Relaxed structures from a DFT study of interstitial Si at the C core of the basal 90° Shockley partial in SiC (P63mc)

They can include metastable forms and reference structures, such as a clean host or a free molecule. Learned potentials proposed many of the starting structures, and made any amorphous part.

The defect in the dipole's cell (C448Si449, charge +1, net moment 1 μB), relaxed in r2SCAN:
897
Lattice="19.5527 -20.1928 -1.5565 17.7566 20.1928 1.5522 0 0 12.3107" pbc="T T T"
Si 8.958 -2.577 -0.072
C 17.564 -17.966 -0.014
Si 19.35 -17.34 -0.01
C 19.441 -15.448 -0.01
Si 15.929 -14.798 -0.011
Si 21.226 -14.816 -0.009
C 15.965 -12.909 -0.01
C 21.275 -12.916 -0.01
Si 14.202 -12.281 -0.01
Si 19.505 -12.288 -0.01
Si 24.838 -12.294 -0.013
C 14.206 -10.408 -0.011
C 19.521 -10.397 -0.011
C 24.86 -10.388 -0.01
Si 12.432 -9.8 -0.011
Si 17.745 -9.773 -0.012
Si 28.429 -9.757 -0.011
Si 23.08 -9.749 -0.01
C 12.423 -7.927 -0.016
C 17.731 -7.883 -0.013
C 23.079 -7.841 -0.01
C 28.442 -7.83 -0.006
Si 8.885 -7.339 -0.015
Si 14.189 -7.307 -0.015
Si 19.5 -7.246 -0.012
Si 24.861 -7.193 -0.008
Si 30.235 -7.206 -0.015
C 8.895 -5.467 -0.025
C 14.163 -5.434 -0.019
C 19.456 -5.357 -0.013
C 24.837 -5.283 -0.004
C 30.262 -5.29 -0.02
Si 10.68 -4.918 -0.021
Si 5.414 -4.786 -0.007
Si 15.909 -4.771 -0.015
Si 21.219 -4.708 -0.013
Si 32.081 -4.691 -0.011
Si 26.625 -4.616 0.031
C 10.708 -3.078 -0.029
C 5.5 -2.889 0.001
C 15.829 -2.88 -0.016
C 21.111 -2.813 -0.017
C 32.161 -2.786 -0.016
Si 14.059 -2.289 -0.017
Si 3.771 -2.225 0.002
Si 19.301 -2.203 -0.016
Si 24.654 -2.113 0.01
Si 30.374 -2.108 -0.029
C 13.901 -0.399 -0.019
C 3.942 -0.327 0.006
C 19.098 -0.318 -0.017
C 35.993 -0.304 -0.008
Si 12.149 0.209 0.015
C 26.571 -2.682 0.09
Si 27.171 0.541 0.369
Si 9.697 -0.459 0.49
C 11.286 -0.574 1.445
Si 25.084 0.54 1.401
C 20.208 -17.977 1.534
Si 22.008 -17.352 1.54
C 22.1 -15.457 1.533
C 16.796 -15.434 1.527
Si 18.572 -14.808 1.528
Si 23.895 -14.831 1.533
C 13.32 -12.884 1.529
C 18.617 -12.913 1.528
C 23.942 -12.924 1.53
Si 16.851 -12.286 1.527
Si 22.167 -12.286 1.529
C 11.548 -10.411 1.53
C 16.861 -10.404 1.527
C 22.188 -10.389 1.529
C 27.534 -10.401 1.529
Si 9.772 -9.806 1.53
Si 15.087 -9.788 1.529
Si 20.407 -9.761 1.528
Si 25.755 -9.745 1.529
C 9.77 -7.936 1.524
C 15.075 -7.906 1.527
C 20.397 -7.863 1.528
C 25.763 -7.826 1.531
Si 11.544 -7.344 1.531
Si 16.839 -7.274 1.526
Si 22.173 -7.223 1.529
Si 27.55 -7.184 1.536
C 11.538 -5.484 1.532
C 6.267 -5.428 1.531
C 16.8 -5.393 1.523
C 22.131 -5.33 1.529
C 27.561 -5.266 1.547
Si 8.036 -4.854 1.528
Si 13.289 -4.838 1.523
Si 18.553 -4.738 1.526
Si 23.903 -4.673 1.532
Si 29.387 -4.656 1.533
C 8.086 -2.962 1.513
C 13.257 -2.964 1.521
C 2.888 -2.855 1.543
C 18.453 -2.845 1.524
C 23.79 -2.779 1.533
C 29.456 -2.759 1.533
Si 11.512 -2.418 1.523
Si 6.375 -2.263 1.535
Si 16.663 -2.24 1.528
Si 21.959 -2.174 1.528
Si 33.112 -2.175 1.527
C 16.476 -0.351 1.528
C 1.316 -0.312 1.548
C 21.711 -0.292 1.526
C 33.35 -0.282 1.5
Si 14.667 0.261 1.522
Si 19.917 0.326 1.532
Si 35.146 0.335 1.523
Si 29.921 0.394 1.524
C 14.358 2.137 1.54
C 3.315 2.205 1.55
C 8.68 2.198 1.525
C 19.725 2.218 1.536
C 24.907 2.391 1.549
Si 10.61 2.701 1.523
Si 5.124 2.828 1.546
Si 16.141 2.806 1.541
Si 21.469 2.868 1.536
Si 31.848 2.893 1.544
C 10.615 4.619 1.53
C 5.219 4.72 1.543
C 16.048 4.694 1.539
C 21.39 4.753 1.544
C 31.912 4.779 1.543
Si 7.021 5.339 1.528
Si 12.422 5.273 1.539
Si 17.824 5.348 1.542
Si 28.419 5.459 1.549
C 7.061 7.249 1.536
C 12.419 7.196 1.543
C 17.786 7.244 1.544
C 23.113 7.29 1.55
C 28.42 7.325 1.545
Si 10.639 7.85 1.541
Si 15.998 7.855 1.545
Si 21.336 7.892 1.547
C 10.651 9.768 1.544
C 15.999 9.753 1.547
C 21.327 9.772 1.547
C 26.641 9.783 1.545
Si 14.223 10.393 1.546
Si 19.555 10.399 1.546
Si 24.867 10.393 1.546
C 14.25 12.302 1.549
C 19.574 12.292 1.548
C 24.869 12.267 1.545
Si 16.038 12.926 1.549
Si 21.349 12.91 1.547
C 21.396 14.797 1.549
Si 27.665 -2.091 1.606
C 6.47 -0.358 1.576
Si 3.109 0.315 1.555
C 30.075 2.288 1.558
Si 26.657 2.995 1.601
C 26.658 4.851 1.574
Si 23.141 5.409 1.551
Si 26.646 7.92 1.552
C 16.095 14.821 1.55
Si 17.889 15.451 1.551
C 18 17.348 1.555
Si 16.248 17.993 1.551
C 28.153 -0.238 1.736
Si 8.139 0.393 1.688
Si 8.957 -2.305 3.042
Si 24.695 -2.116 3.042
C 9.048 -0.389 3.043
C 24.421 -0.234 2.998
C 30.813 -0.25 3.014
Si 22.569 0.363 3.044
C 17.558 -17.965 3.065
Si 19.345 -17.338 3.07
C 19.437 -15.446 3.068
Si 15.939 -14.784 3.067
Si 21.222 -14.814 3.07
C 15.971 -12.9 3.068
C 21.273 -12.914 3.068
Si 14.204 -12.283 3.069
Si 19.503 -12.287 3.068
Si 24.838 -12.29 3.069
C 14.207 -10.411 3.069
C 19.519 -10.397 3.068
C 24.86 -10.385 3.068
Si 12.434 -9.804 3.069
Si 17.743 -9.774 3.068
Si 28.429 -9.754 3.069
Si 23.08 -9.747 3.068
C 12.428 -7.936 3.067
C 17.729 -7.883 3.068
C 23.079 -7.84 3.068
C 28.442 -7.828 3.076
Si 8.891 -7.339 3.063
Si 14.189 -7.305 3.069
Si 19.498 -7.247 3.067
Si 24.862 -7.194 3.069
Si 30.235 -7.206 3.077
C 8.903 -5.474 3.054
C 14.163 -5.43 3.07
C 19.452 -5.359 3.068
C 24.839 -5.286 3.068
C 30.264 -5.29 3.085
Si 10.659 -4.865 3.066
Si 5.417 -4.78 3.073
Si 15.916 -4.784 3.067
Si 21.216 -4.709 3.067
Si 32.088 -4.699 3.075
Si 26.628 -4.618 3.076
C 10.667 -2.992 3.066
C 5.509 -2.882 3.077
C 15.844 -2.905 3.068
C 21.103 -2.817 3.066
C 32.181 -2.804 3.078
C 26.579 -2.686 3.078
Si 14.067 -2.332 3.069
Si 3.776 -2.226 3.087
Si 19.293 -2.206 3.068
Si 30.412 -2.112 3.07
C 14.039 -0.493 3.07
C 3.933 -0.327 3.111
C 19.075 -0.321 3.065
C 35.984 -0.302 3.074
Si 10.863 0.185 3.136
Si 0.479 0.325 3.092
Si 5.705 0.293 3.143
Si 17.281 0.3 3.072
Si 32.554 0.359 3.051
C 11.452 2.027 3.085
C 5.998 2.182 3.096
C 17.065 2.191 3.072
C 22.354 2.249 3.077
C 32.699 2.254 3.076
C 27.52 2.38 3.147
Si 13.363 2.668 3.075
Si 7.826 2.835 3.093
Si 18.822 2.839 3.072
Si 24.069 2.934 3.099
Si 34.471 2.87 3.076
Si 29.269 3 3.092
C 13.316 4.605 3.076
C 7.902 4.712 3.083
C 18.731 4.726 3.077
C 24.025 4.807 3.101
C 29.292 4.852 3.083
Si 9.722 5.29 3.08
Si 15.118 5.294 3.078
Si 20.492 5.375 3.081
Si 25.777 5.45 3.108
Si 31.062 5.434 3.082
C 9.742 7.212 3.08
C 15.097 7.209 3.081
C 20.455 7.265 3.083
C 25.764 7.318 3.094
Si 13.315 7.844 3.081
Si 7.963 7.877 3.081
Si 18.674 7.876 3.082
Si 23.989 7.911 3.088
Si 29.305 7.917 3.085
C 13.323 9.754 3.083
C 18.668 9.765 3.084
C 23.982 9.781 3.085
Si 11.548 10.415 3.083
Si 16.893 10.394 3.084
Si 22.21 10.4 3.085
C 11.567 12.339 3.087
C 16.919 12.294 3.086
C 22.222 12.286 3.085
Si 13.365 12.947 3.085
Si 18.699 12.921 3.087
Si 23.994 12.885 3.084
C 13.411 14.848 3.086
C 18.756 14.813 3.089
Si 20.539 15.441 3.089
Si 15.22 15.465 3.088
C 15.324 17.364 3.089
Si 18.901 17.984 3.095
Si 27.872 0.567 3.44
Si 29.963 0.541 4.471
C 20.205 -17.974 4.609
Si 22.003 -17.346 4.616
C 22.096 -15.453 4.61
C 16.792 -15.435 4.606
Si 18.568 -14.807 4.607
Si 23.89 -14.827 4.611
C 13.317 -12.892 4.608
C 18.615 -12.913 4.607
C 23.938 -12.921 4.607
Si 16.851 -12.285 4.608
Si 22.165 -12.284 4.607
C 11.549 -10.413 4.608
C 16.86 -10.403 4.608
C 22.187 -10.387 4.606
C 27.534 -10.396 4.607
Si 9.774 -9.809 4.606
Si 15.087 -9.785 4.608
Si 20.407 -9.76 4.606
Si 25.756 -9.741 4.607
C 9.773 -7.944 4.598
C 15.074 -7.904 4.609
C 20.399 -7.861 4.606
C 25.762 -7.822 4.609
Si 11.542 -7.339 4.601
Si 16.838 -7.272 4.609
Si 22.176 -7.22 4.607
Si 27.546 -7.174 4.615
C 11.531 -5.478 4.6
C 6.271 -5.434 4.603
C 16.797 -5.39 4.612
C 22.138 -5.324 4.606
C 27.539 -5.241 4.626
Si 8.041 -4.847 4.586
Si 13.272 -4.817 4.607
Si 18.549 -4.736 4.607
Si 23.914 -4.666 4.605
Si 29.342 -4.604 4.61
C 8.096 -2.973 4.553
C 2.888 -2.855 4.624
C 13.219 -2.928 4.609
C 18.445 -2.843 4.608
C 23.824 -2.764 4.596
C 29.339 -2.631 4.605
Si 11.451 -2.384 4.649
Si 6.398 -2.271 4.618
Si 16.652 -2.236 4.609
Si 21.971 -2.172 4.598
Si 33.123 -2.176 4.609
C 1.335 -0.312 4.641
C 16.451 -0.348 4.612
C 21.713 -0.292 4.573
C 33.35 -0.284 4.606
Si 8.356 0.258 4.574
Si 14.626 0.267 4.63
Si 19.917 0.327 4.591
Si 35.144 0.337 4.617
Si 25.125 0.39 4.598
C 8.724 2.137 4.603
C 14.365 2.145 4.604
C 3.33 2.203 4.644
C 19.721 2.219 4.608
C 24.955 2.289 4.631
C 30.132 2.391 4.621
Si 10.614 2.712 4.636
Si 16.143 2.808 4.603
Si 21.462 2.868 4.612
Si 31.881 2.936 4.617
C 10.62 4.631 4.625
C 5.225 4.715 4.635
C 16.051 4.696 4.613
C 21.387 4.754 4.618
C 26.656 4.838 4.649
C 31.932 4.808 4.619
Si 7.025 5.345 4.632
Si 12.427 5.278 4.617
Si 17.825 5.349 4.614
Si 23.135 5.422 4.627
Si 28.419 5.449 4.632
C 12.422 7.201 4.619
C 17.787 7.245 4.619
C 7.061 7.255 4.625
C 23.109 7.298 4.626
C 28.42 7.318 4.626
Si 10.642 7.856 4.62
Si 16 7.857 4.616
Si 21.334 7.896 4.622
Si 26.647 7.918 4.63
C 10.652 9.772 4.622
C 16 9.755 4.619
C 21.326 9.775 4.622
C 26.642 9.781 4.622
Si 14.224 10.397 4.62
Si 19.555 10.401 4.622
Si 24.868 10.393 4.623
C 14.249 12.305 4.623
C 19.575 12.294 4.624
C 24.872 12.269 4.62
Si 16.038 12.927 4.624
Si 21.35 12.913 4.625
C 16.095 14.823 4.626
C 21.398 14.801 4.627
Si 17.889 15.453 4.628
C 17.999 17.351 4.633
Si 16.245 17.994 4.63
Si 27.386 -2.062 4.673
C 6.583 -0.369 4.667
Si 3.141 0.312 4.668
Si 5.148 2.815 4.657
Si 26.664 2.977 4.675
C 26.897 -0.231 4.799
C 10.963 -0.571 4.913
C 9.479 -0.564 5.736
C 17.559 -17.965 6.139
Si 19.343 -17.337 6.144
C 19.436 -15.445 6.145
Si 15.929 -14.798 6.145
Si 21.219 -14.812 6.146
C 15.965 -12.908 6.145
C 21.271 -12.913 6.145
Si 14.201 -12.281 6.145
Si 19.502 -12.286 6.145
Si 24.838 -12.29 6.143
C 14.205 -10.409 6.145
C 19.519 -10.396 6.145
C 24.86 -10.385 6.145
Si 12.432 -9.799 6.147
Si 17.744 -9.772 6.146
Si 28.43 -9.751 6.145
Si 23.08 -9.747 6.145
C 12.423 -7.927 6.146
C 17.732 -7.882 6.146
C 23.079 -7.84 6.146
C 28.443 -7.826 6.149
Si 8.888 -7.351 6.133
Si 14.184 -7.296 6.146
Si 19.5 -7.245 6.145
Si 24.861 -7.192 6.148
Si 30.235 -7.204 6.141
C 8.901 -5.499 6.116
C 14.151 -5.417 6.148
C 19.455 -5.356 6.145
C 30.262 -5.289 6.135
Si 5.413 -4.799 6.142
Si 15.898 -4.762 6.146
Si 21.219 -4.707 6.144
Si 32.081 -4.691 6.144
C 5.498 -2.911 6.139
C 15.806 -2.869 6.147
C 21.11 -2.812 6.139
C 32.161 -2.786 6.138
Si 8.989 -2.387 6.06
Si 19.298 -2.202 6.142
Si 30.373 -2.108 6.126
C 19.09 -0.316 6.139
C 24.243 -0.259 6.101
C 35.996 -0.304 6.149
C 30.634 -0.216 6.077
Si 17.285 0.306 6.148
Si 22.503 0.354 6.124
Si 32.484 0.37 6.122
C 11.671 2.125 6.139
C 17.064 2.197 6.145
C 22.344 2.249 6.147
Si 13.454 2.787 6.144
Si 18.824 2.841 6.147
C 24.837 -5.282 6.151
Si 10.663 -4.899 6.151
Si 26.625 -4.615 6.186
C 10.675 -3.07 6.167
C 26.571 -2.682 6.246
Si 14.025 -2.266 6.151
Si 3.788 -2.229 6.166
Si 24.655 -2.113 6.165
C 13.803 -0.38 6.157
C 4.031 -0.334 6.218
Si 12.003 0.232 6.2
Si 0.477 0.326 6.167
C 6.061 2.161 6.203
C 32.685 2.255 6.154
C 27.509 2.359 6.226
Si 7.912 2.769 6.166
Si 24.063 2.939 6.152
Si 29.261 2.948 6.175
Si 34.464 2.867 6.157
C 7.928 4.68 6.164
C 13.368 4.679 6.153
C 18.732 4.728 6.154
C 24.022 4.809 6.158
C 29.286 4.821 6.169
Si 9.736 5.302 6.164
Si 15.148 5.331 6.153
Si 20.494 5.375 6.157
Si 25.777 5.447 6.181
Si 31.056 5.423 6.16
C 9.744 7.222 6.161
C 15.114 7.232 6.158
C 20.456 7.266 6.16
C 25.764 7.316 6.17
Si 7.965 7.885 6.162
Si 13.325 7.854 6.155
Si 18.675 7.878 6.158
Si 23.989 7.91 6.165
Si 29.306 7.917 6.162
C 13.328 9.759 6.159
C 18.668 9.766 6.16
C 23.982 9.779 6.161
Si 11.551 10.414 6.162
Si 16.893 10.395 6.159
Si 22.21 10.399 6.161
C 11.573 12.33 6.165
C 16.917 12.295 6.162
C 22.222 12.284 6.162
Si 13.368 12.945 6.165
Si 18.699 12.921 6.163
Si 23.996 12.883 6.159
C 13.418 14.845 6.168
C 18.755 14.812 6.166
Si 20.538 15.439 6.168
Si 15.223 15.464 6.167
C 15.331 17.362 6.169
Si 18.904 17.984 6.176
Si 5.891 0.261 6.267
Si 27.171 0.541 6.524
Si 9.46 0.222 7.446
Si 8.034 -4.879 7.639
C 8.073 -3.033 7.574
Si 25.084 0.54 7.556
C 8.964 2.119 7.622
C 20.2 -17.975 7.682
Si 21.999 -17.346 7.683
C 22.094 -15.452 7.683
C 16.794 -15.434 7.683
Si 18.569 -14.806 7.683
Si 23.889 -14.827 7.678
C 13.32 -12.886 7.685
C 18.616 -12.912 7.684
C 23.938 -12.921 7.68
Si 16.85 -12.286 7.683
Si 22.165 -12.284 7.683
C 11.547 -10.413 7.686
C 16.86 -10.404 7.683
C 22.187 -10.387 7.684
C 27.536 -10.398 7.683
Si 9.773 -9.807 7.686
Si 15.087 -9.786 7.683
Si 20.407 -9.76 7.684
Si 25.757 -9.744 7.684
C 9.77 -7.94 7.679
C 15.075 -7.903 7.681
C 20.399 -7.863 7.684
C 25.764 -7.825 7.686
Si 11.541 -7.335 7.689
Si 16.838 -7.267 7.682
Si 22.174 -7.223 7.684
Si 27.551 -7.183 7.692
C 11.528 -5.474 7.694
C 6.259 -5.447 7.682
C 16.795 -5.382 7.681
C 22.132 -5.33 7.684
C 27.561 -5.265 7.703
Si 13.265 -4.801 7.685
Si 18.549 -4.733 7.681
Si 23.903 -4.673 7.688
Si 29.387 -4.655 7.689
C 2.889 -2.864 7.698
C 13.201 -2.908 7.693
C 18.445 -2.839 7.679
C 23.791 -2.779 7.688
C 29.456 -2.759 7.688
Si 6.372 -2.352 7.688
Si 11.435 -2.314 7.686
Si 16.652 -2.226 7.681
Si 21.96 -2.173 7.683
Si 33.111 -2.175 7.681
C 1.328 -0.313 7.703
C 16.445 -0.339 7.682
C 21.711 -0.291 7.679
C 33.346 -0.283 7.653
Si 3.13 0.313 7.717
Si 14.643 0.282 7.688
Si 19.918 0.329 7.684
Si 35.14 0.336 7.675
Si 29.92 0.394 7.679
C 3.323 2.205 7.708
C 14.389 2.173 7.688
C 19.724 2.221 7.688
C 30.074 2.288 7.713
C 24.906 2.391 7.704
Si 5.145 2.816 7.709
Si 10.754 2.772 7.684
Si 16.159 2.822 7.688
Si 21.468 2.869 7.69
Si 31.847 2.892 7.699
C 5.223 4.716 7.702
C 10.678 4.67 7.695
C 16.063 4.71 7.693
C 21.39 4.754 7.698
C 31.912 4.778 7.699
C 26.658 4.851 7.729
Si 7.028 5.339 7.688
Si 12.462 5.318 7.695
Si 17.833 5.356 7.694
Si 23.141 5.409 7.706
Si 28.419 5.459 7.704
C 12.435 7.226 7.697
C 7.061 7.252 7.696
C 17.792 7.25 7.698
C 23.113 7.29 7.704
C 28.42 7.324 7.7
Si 10.647 7.86 7.699
Si 16.006 7.867 7.697
Si 21.336 7.892 7.7
Si 26.646 7.919 7.707
C 10.653 9.775 7.702
C 16.002 9.761 7.699
C 21.326 9.772 7.699
C 26.641 9.781 7.7
Si 14.225 10.398 7.7
Si 19.554 10.398 7.7
Si 24.866 10.391 7.7
C 14.25 12.305 7.703
C 19.572 12.291 7.701
C 24.868 12.262 7.697
Si 16.038 12.926 7.703
Si 21.347 12.906 7.701
C 16.096 14.821 7.705
C 21.394 14.791 7.702
Si 17.89 15.45 7.706
C 18.001 17.347 7.711
Si 16.249 17.993 7.708
Si 27.665 -2.091 7.762
C 11.227 -0.42 7.754
Si 26.657 2.995 7.756
C 6.73 -0.51 7.879
C 28.153 -0.238 7.892
C 8.227 -0.509 8.591
Si 8.822 -2.338 9.099
C 17.557 -17.966 9.22
Si 19.343 -17.338 9.222
C 19.436 -15.446 9.223
Si 15.939 -14.785 9.223
Si 21.221 -14.813 9.222
C 15.971 -12.901 9.223
C 21.272 -12.914 9.222
Si 14.204 -12.283 9.224
Si 19.502 -12.286 9.223
Si 24.839 -12.294 9.217
C 14.207 -10.411 9.223
C 19.519 -10.396 9.223
C 24.861 -10.388 9.222
Si 12.434 -9.804 9.223
Si 17.743 -9.773 9.222
Si 28.43 -9.754 9.225
Si 23.081 -9.749 9.223
C 12.429 -7.936 9.219
C 17.73 -7.882 9.221
C 23.08 -7.841 9.223
C 28.442 -7.828 9.232
Si 8.887 -7.341 9.214
Si 14.188 -7.3 9.217
Si 19.499 -7.246 9.221
Si 24.862 -7.194 9.224
Si 30.235 -7.205 9.233
C 8.888 -5.478 9.198
C 14.16 -5.423 9.213
C 19.453 -5.357 9.221
C 24.84 -5.286 9.224
C 30.264 -5.29 9.24
Si 5.409 -4.808 9.229
Si 10.633 -4.842 9.207
Si 15.904 -4.761 9.219
Si 21.216 -4.709 9.222
Si 32.088 -4.699 9.231
Si 26.628 -4.618 9.231
C 5.5 -2.925 9.241
C 10.591 -2.942 9.21
C 15.818 -2.868 9.219
C 21.103 -2.816 9.22
C 32.18 -2.804 9.234
C 26.579 -2.686 9.233
Si 14.043 -2.261 9.217
Si 3.78 -2.24 9.238
Si 19.294 -2.203 9.219
Si 24.695 -2.116 9.197
Si 30.411 -2.112 9.225
C 13.836 -0.372 9.235
C 19.078 -0.318 9.213
C 35.976 -0.303 9.223
C 24.421 -0.233 9.152
C 30.812 -0.25 9.17
Si 12.031 0.229 9.235
Si 0.467 0.326 9.235
Si 17.287 0.307 9.216
Si 22.568 0.364 9.198
Si 32.553 0.359 9.206
C 6.042 2.148 9.225
C 11.685 2.117 9.239
C 17.071 2.2 9.227
C 22.352 2.25 9.232
C 32.698 2.253 9.232
Si 7.916 2.755 9.154
Si 13.468 2.791 9.237
Si 18.827 2.845 9.227
Si 34.469 2.87 9.231
Si 29.269 2.999 9.248
C 7.931 4.667 9.2
C 13.374 4.683 9.234
C 18.735 4.731 9.233
C 29.292 4.852 9.239
Si 9.744 5.288 9.228
Si 15.154 5.336 9.235
Si 20.496 5.377 9.236
Si 31.062 5.434 9.238
C 9.746 7.213 9.236
C 15.116 7.237 9.237
C 20.458 7.267 9.239
C 25.764 7.317 9.25
Si 7.967 7.879 9.233
Si 13.326 7.858 9.239
Si 18.677 7.879 9.237
Si 23.989 7.91 9.244
Si 29.305 7.916 9.24
C 13.327 9.763 9.241
C 18.668 9.766 9.239
C 23.981 9.779 9.24
Si 11.549 10.419 9.241
Si 16.894 10.396 9.24
Si 22.208 10.396 9.239
C 11.567 12.342 9.243
C 16.917 12.295 9.242
C 22.217 12.278 9.24
Si 13.365 12.948 9.241
Si 18.698 12.919 9.242
Si 23.99 12.875 9.236
C 13.412 14.848 9.242
C 18.755 14.81 9.244
Si 20.538 15.433 9.243
Si 15.22 15.464 9.243
C 15.323 17.363 9.243
Si 18.905 17.982 9.249
C 3.96 -0.34 9.259
Si 5.754 0.252 9.28
C 27.519 2.379 9.302
Si 24.068 2.935 9.254
C 24.024 4.807 9.256
Si 25.777 5.449 9.263
Si 27.871 0.567 9.596
Si 8.337 0.257 10.321
Si 29.963 0.54 10.627
Si 11.542 -7.338 10.748
C 11.532 -5.472 10.734
Si 8.023 -4.87 10.727
C 8.067 -2.99 10.698
C 13.242 -2.945 10.749
Si 11.489 -2.408 10.739
C 21.714 -0.292 10.727
Si 19.919 0.328 10.743
C 8.751 2.11 10.7
Si 7.029 5.327 10.748
C 20.206 -17.976 10.759
Si 22.003 -17.348 10.759
C 22.098 -15.455 10.76
C 16.793 -15.436 10.762
Si 18.57 -14.809 10.763
Si 23.893 -14.829 10.754
C 13.317 -12.891 10.763
C 18.617 -12.914 10.762
C 23.941 -12.924 10.757
Si 16.851 -12.286 10.763
Si 22.166 -12.286 10.76
C 11.547 -10.411 10.762
C 16.861 -10.404 10.762
C 22.188 -10.389 10.761
C 27.534 -10.403 10.76
Si 9.772 -9.804 10.763
Si 15.088 -9.786 10.76
Si 20.408 -9.76 10.761
Si 25.756 -9.745 10.762
C 9.769 -7.934 10.757
C 15.076 -7.905 10.757
C 20.4 -7.861 10.76
C 25.762 -7.825 10.764
Si 16.839 -7.269 10.758
Si 22.176 -7.221 10.761
Si 27.546 -7.175 10.771
C 6.26 -5.446 10.766
C 16.797 -5.385 10.756
C 22.138 -5.325 10.761
C 27.538 -5.242 10.782
Si 13.284 -4.826 10.751
Si 18.551 -4.734 10.759
Si 23.915 -4.666 10.76
Si 29.341 -4.604 10.765
C 2.884 -2.862 10.774
C 18.448 -2.842 10.758
C 23.824 -2.764 10.751
C 29.339 -2.631 10.761
Si 6.377 -2.277 10.777
Si 16.66 -2.229 10.756
Si 21.971 -2.172 10.752
Si 33.123 -2.176 10.764
Si 27.386 -2.062 10.828
C 11.323 -0.515 10.784
C 6.614 -0.383 10.839
C 1.311 -0.313 10.774
C 16.47 -0.341 10.756
C 33.349 -0.284 10.761
Si 3.103 0.314 10.782
Si 14.681 0.28 10.754
Si 35.142 0.336 10.77
Si 25.124 0.39 10.753
C 3.318 2.205 10.772
C 14.396 2.169 10.775
C 19.72 2.22 10.765
C 24.954 2.289 10.786
C 30.132 2.391 10.777
Si 10.677 2.675 10.757
Si 5.138 2.82 10.76
Si 16.164 2.822 10.771
Si 21.462 2.869 10.769
Si 31.881 2.935 10.773
Si 26.664 2.977 10.83
C 10.639 4.61 10.77
C 5.222 4.715 10.766
C 16.064 4.709 10.773
C 21.387 4.755 10.775
C 26.656 4.838 10.805
C 31.932 4.807 10.775
Si 12.438 5.29 10.77
Si 17.834 5.355 10.774
Si 23.135 5.422 10.783
Si 28.419 5.448 10.788
C 7.062 7.243 10.765
C 12.424 7.208 10.774
C 17.792 7.25 10.777
C 23.11 7.298 10.782
C 28.42 7.317 10.781
Si 10.642 7.855 10.775
Si 16.006 7.866 10.777
Si 21.334 7.895 10.779
Si 26.647 7.918 10.786
C 10.652 9.772 10.778
C 16.002 9.76 10.779
C 21.325 9.773 10.779
C 26.642 9.782 10.779
Si 14.224 10.398 10.78
Si 19.553 10.398 10.779
Si 24.866 10.391 10.778
C 14.249 12.306 10.781
C 19.571 12.289 10.781
C 24.869 12.265 10.776
Si 16.038 12.927 10.781
Si 21.345 12.903 10.779
C 16.094 14.822 10.782
C 21.391 14.787 10.782
Si 17.888 15.45 10.782
C 17.997 17.348 10.785
Si 16.243 17.993 10.782
C 26.897 -0.231 10.954
C 9.896 -0.366 11.078
C 30.635 -0.216 12.234
C 24.242 -0.259 12.257
Si 0.472 0.325 12.315
Si 5.732 0.296 12.321
Si 17.298 0.304 12.296
Si 22.502 0.353 12.28
Si 32.486 0.37 12.279
C 11.648 2.08 12.315
C 5.995 2.179 12.308
C 17.067 2.194 12.312
C 22.344 2.249 12.303
C 32.687 2.255 12.31
Si 7.829 2.777 12.254
Si 13.443 2.78 12.31
Si 18.825 2.84 12.31
Si 24.063 2.939 12.308
Si 29.261 2.948 12.331
Si 34.467 2.866 12.313
C 7.909 4.677 12.285
C 13.357 4.668 12.311
C 18.733 4.727 12.314
C 24.022 4.808 12.314
C 29.286 4.821 12.325
Si 9.724 5.281 12.298
Si 15.143 5.326 12.311
Si 20.494 5.375 12.316
Si 25.776 5.447 12.337
Si 31.055 5.423 12.316
C 9.742 7.207 12.31
C 15.11 7.227 12.313
C 20.456 7.265 12.318
C 25.764 7.316 12.326
Si 13.319 7.845 12.316
Si 7.964 7.874 12.308
Si 18.675 7.877 12.318
Si 23.989 7.91 12.322
Si 29.305 7.918 12.317
C 13.326 9.753 12.318
C 18.668 9.765 12.319
C 23.982 9.78 12.319
Si 11.551 10.411 12.318
Si 16.893 10.394 12.319
Si 22.209 10.397 12.318
C 11.573 12.329 12.321
C 16.917 12.294 12.32
C 22.218 12.28 12.319
Si 13.368 12.945 12.322
Si 18.697 12.919 12.32
Si 23.991 12.875 12.317
C 13.417 14.844 12.324
C 18.753 14.81 12.322
Si 20.536 15.435 12.321
Si 15.223 15.463 12.322
C 15.33 17.362 12.324
Si 18.899 17.982 12.325
C 27.509 2.358 12.381
